Relaxed surfaces of Hf5Mg3O13 (R-3)

Miller indices refer to the conventional cell with roughly a = 14.1 Å, c = 8.6 Å. A slab's termination, or an adsorbate's site, needn't be the most stable one. Unless it was free, the lattice is the bulk crystal's, which may come from another functional.

A (21-31) slab (30 Hf, 18 Mg and 78 O atoms), relaxed in r2SCAN with the first 47 atoms held:
126
Lattice="8.6663 0 0 0.3955 13.7367 0 0 0 28.1396" pbc="T T F"
O 8.139 10.561 11.724
O 8.028 13.532 11.69
Hf 1.2 0.112 11.813
O 2.467 1.779 12.315
O 6.59 8.434 12.306
O 2.573 5.083 12.481
O 6.765 5.395 12.512
O 2.572 12.259 12.524
O 6.926 2.009 12.693
Hf 4.668 5.407 12.706
O 2.413 8.588 12.73
Mg 4.558 12.012 12.722
Mg 4.415 1.815 12.796
Hf 4.561 8.857 12.886
O 0.722 6.967 13.295
O 0.567 3.571 13.509
O 4.932 3.612 13.538
O 5.472 13.716 13.532
Mg 7.555 10.345 13.637
Hf 7.156 0.168 13.67
Mg 7.153 3.728 13.703
Hf 7.354 7.037 13.67
O 0.57 0.358 13.808
O 1.11 10.461 13.802
O 5.474 10.502 13.831
O 5.319 7.106 14.045
Hf 1.481 5.216 14.454
Mg 1.626 12.258 14.543
Mg 1.483 2.061 14.618
O 3.628 5.485 14.61
Hf 1.373 8.666 14.634
O 7.782 12.064 14.647
O 3.47 1.814 14.816
O 7.942 8.678 14.828
O 3.468 8.99 14.859
O 8.117 5.639 15.033
O 3.574 12.295 15.025
Hf 4.445 0.225 15.526
O 6.679 0.541 15.65
O 6.568 3.512 15.616
Hf 4.333 3.687 15.699
O 1.987 6.832 15.748
Hf 4.531 10.555 15.699
O 2.098 3.861 15.782
Hf 4.221 7.148 15.871
O 0.549 1.734 16.364
O 5.487 8.815 16.373
O 1.234 0.194 7.81
O 1.268 3.479 7.777
O 3.919 1.711 8.416
O 4.225 12.171 8.533
Hf 1.901 1.918 8.639
Hf 2.27 12.423 8.871
Mg 1.618 4.898 9.003
O 4.263 8.628 8.957
Mg 2.31 8.578 9.054
O 6.628 0.081 9.299
O 2.563 6.582 9.413
O 2.203 10.433 9.448
Hf 4.591 0.093 9.481
O 6.751 10.326 9.461
Mg 4.735 10.469 9.593
Hf 4.756 6.9 9.726
Mg 4.658 3.213 9.765
O 6.753 3.368 9.803
O 6.704 6.997 9.798
O 2.679 3.484 10.014
O 2.578 0.095 10.17
Hf 7.426 11.928 10.383
O 0.942 12.289 10.422
O 0.498 1.887 10.538
Mg 7.166 5.168 10.525
Mg 7.497 8.795 10.526
O 4.857 5.008 10.636
O 0.896 8.445 10.586
Hf 7.052 1.644 10.653
O 0.557 5.213 10.745
O 4.985 1.574 10.899
O 5.544 12.351 10.975
Hf 1.833 6.89 11.458
O 3.937 10.209 11.539
Hf 1.508 3.421 11.615
O 4.062 7.225 11.589
Hf 1.698 10.428 11.62
O 5.756 12.03 16.19
O 1.07 12.491 16.506
O 5.214 5.598 16.631
O 5.026 1.831 16.701
Mg 7.203 5.248 16.715
O 1.194 9.135 16.696
Hf 7.632 12.464 16.692
Mg 7.62 8.851 16.832
Hf 7.191 2.154 16.965
O 3.343 0.11 17.408
O 8.012 6.898 17.588
O 3.64 10.691 17.604
Mg 1.55 10.874 17.637
Mg 1.605 3.719 17.741
Hf 1.223 0.364 17.784
O 3.81 3.701 17.776
O 8.02 10.725 17.823
Hf 1.564 7.289 17.869
O 3.65 7.56 17.922
O 8.125 3.783 17.989
O 7.857 0.386 18.23
O 2.039 5.501 18.415
Hf 4.04 1.834 18.471
Mg 4.16 5.519 18.463
Mg 4.732 9.114 18.487
O 6.282 12.543 18.488
O 2.011 1.962 18.753
O 6.078 2.312 18.794
Hf 4.126 12.315 18.91
O 2.138 12.477 19.02
O 5.954 5.385 19.377
O 6.56 8.789 19.352
O 0.695 7.975 19.529
Hf 7.623 7.029 19.551
Hf 6.932 10.967 19.583
O 4.527 0.397 19.921
Hf 7.256 3.871 19.852
O 4.956 10.788 19.894
Hf 6.634 0.478 19.987
O 8.253 5.391 20.548
O 7.558 12.414 20.751
O 7.364 2.08 20.893

A (0001) slab (40 Hf, 24 Mg and 104 O atoms), relaxed in r2SCAN with the first 84 atoms held:
168
Lattice="14.2325 0 0 7.1162 12.3257 0 0 0 24.8829" pbc="T T F"
O 14.071 6.132 10.254
O 16.119 9.12 10.254
O 12.507 9.4 10.254
O 6.674 0.119 10.357
O 10.792 5.72 10.357
O 3.883 6.486 10.357
O 0 0 10.528
O 3.774 0.053 10.489
O 5.444 2.731 10.546
O 12.299 3.242 10.489
O 9.145 3.349 10.546
O 6.759 6.245 10.546
O 5.275 9.03 10.489
Mg 15.999 5.251 10.946
Mg 10.78 8.17 10.946
Mg 15.918 11.23 10.946
Hf 7.389 2.025 11.06
Hf 3.558 2.054 11.065
Hf 10.674 2.054 11.065
Hf 13.96 2.084 11.069
Hf 5.175 4.915 11.06
Hf 8.785 5.386 11.06
Hf 7.116 8.217 11.065
Hf 14.232 8.217 11.065
Hf 19.68 11.048 11.069
Hf 9.057 11.52 11.069
Mg 12.547 5.204 11.183
Mg 17.685 8.264 11.183
Mg 12.466 11.183 11.183
O 12.204 0.759 11.583
O 9.05 0.867 11.64
O 1.672 1.377 11.583
O 3.342 4.055 11.64
O 7.116 4.109 11.601
O 8.957 7.404 11.64
O 7.473 10.189 11.583
O 14.675 3.989 11.772
O 10.35 9.948 11.772
O 17.673 10.714 11.772
O 15.958 7.035 11.875
O 12.346 7.314 11.875
O 14.394 10.302 11.875
O 6.955 2.023 13.008
O 9.003 5.011 13.008
O 5.391 5.291 13.008
O 3.676 1.612 13.111
O 10.999 2.377 13.111
O 6.674 8.337 13.111
O 12.392 4.922 13.243
O 18.007 8.271 13.243
O 12.299 11.459 13.243
O 13.875 2.137 13.3
O 14.232 8.217 13.282
O 19.677 10.948 13.3
O 9.145 11.567 13.3
Mg 8.883 1.142 13.7
Mg 3.664 4.062 13.7
Mg 8.802 7.122 13.7
Hf 12.292 0.806 13.813
Hf 1.669 1.278 13.813
Hf 7.116 4.109 13.818
Hf 14.232 4.109 13.818
Hf 12.564 6.939 13.823
Hf 16.173 7.411 13.823
Hf 7.389 10.242 13.813
Hf 10.674 10.271 13.818
Hf 13.96 10.301 13.823
Hf 17.791 10.271 13.818
Mg 5.431 1.095 13.937
Mg 10.568 4.155 13.937
Mg 5.35 7.075 13.937
O 14.589 6.081 14.337
O 12.204 8.976 14.337
O 15.904 9.595 14.337
O 0 0 14.354
O 16.073 3.295 14.393
O 9.05 9.084 14.393
O 17.574 12.272 14.393
O 17.466 5.84 14.526
O 10.557 6.605 14.526
O 14.675 12.206 14.526
O 8.841 2.926 14.629
O 5.23 3.206 14.629
O 7.278 6.194 14.629
O 5.713 1.162 7.327
O 10.37 4.367 7.327
O 5.266 6.797 7.327
O 7.116 4.109 7.544
O 12.539 7.186 7.475
O 15.973 7.266 7.475
O 14.186 10.199 7.475
O 1.663 0.867 7.597
O 12.65 1.006 7.597
O 7.036 10.452 7.597
O 12.797 4.826 8.228
O 17.887 8.67 8.228
O 12.013 11.156 8.228
Hf 0 0 8.27
Mg 10.895 0.159 8.268
Mg 1.806 2.811 8.268
Hf 11.059 5.983 8.319
Hf 14.323 6.201 8.31
Hf 17.754 6.586 8.319
Hf 12.442 9.147 8.31
Hf 15.933 9.303 8.31
Mg 8.647 9.356 8.268
Hf 13.884 12.082 8.319
Mg 3.34 0.082 8.424
Hf 5.637 2.81 8.394
Mg 12.491 2.851 8.424
Hf 8.981 3.477 8.394
Hf 6.731 6.039 8.394
Mg 5.518 9.392 8.424
O 16.124 4.974 8.651
O 10.478 8.201 8.651
O 16.095 11.477 8.651
O 10.424 1.948 8.913
O 7.51 2.015 8.917
O 3.592 2.324 8.913
O 5.106 4.814 8.917
O 8.732 5.496 8.917
O 7.333 8.053 8.913
O 14.232 8.217 8.96
O 14.399 2.403 9.189
O 9.114 10.98 9.189
O 19.184 11.268 9.189
O 2.165 1.057 15.694
O 12.235 1.346 15.694
O 6.949 9.922 15.694
O 7.116 4.109 15.922
O 14.016 4.272 15.97
O 12.616 6.829 15.966
O 16.242 7.511 15.966
O 17.757 10.002 15.97
O 13.839 10.311 15.966
O 10.925 10.377 15.97
O 5.253 0.849 16.232
O 10.87 4.125 16.232
O 5.225 7.352 16.232
Mg 15.831 2.933 16.459
Hf 14.617 6.287 16.489
Hf 12.368 8.849 16.489
Mg 8.857 9.474 16.459
Hf 15.712 9.516 16.489
Mg 18.009 12.243 16.459
Hf 0 0 16.613
Hf 7.464 0.243 16.563
Hf 5.415 3.023 16.573
Mg 12.701 2.97 16.615
Hf 8.907 3.179 16.573
Hf 3.595 5.74 16.563
Hf 7.026 6.125 16.573
Hf 10.29 6.343 16.563
Mg 19.543 9.515 16.615
Mg 10.454 12.167 16.615
O 9.336 1.17 16.655
O 3.461 3.656 16.655
O 8.552 7.5 16.655
O 14.313 1.874 17.286
O 14.232 8.217 17.339
O 8.699 11.319 17.286
O 19.686 11.459 17.286
O 7.163 2.126 17.407
O 5.376 5.059 17.407
O 8.81 5.14 17.407
O 16.083 5.529 17.556
O 10.979 7.959 17.556
O 15.635 11.164 17.556
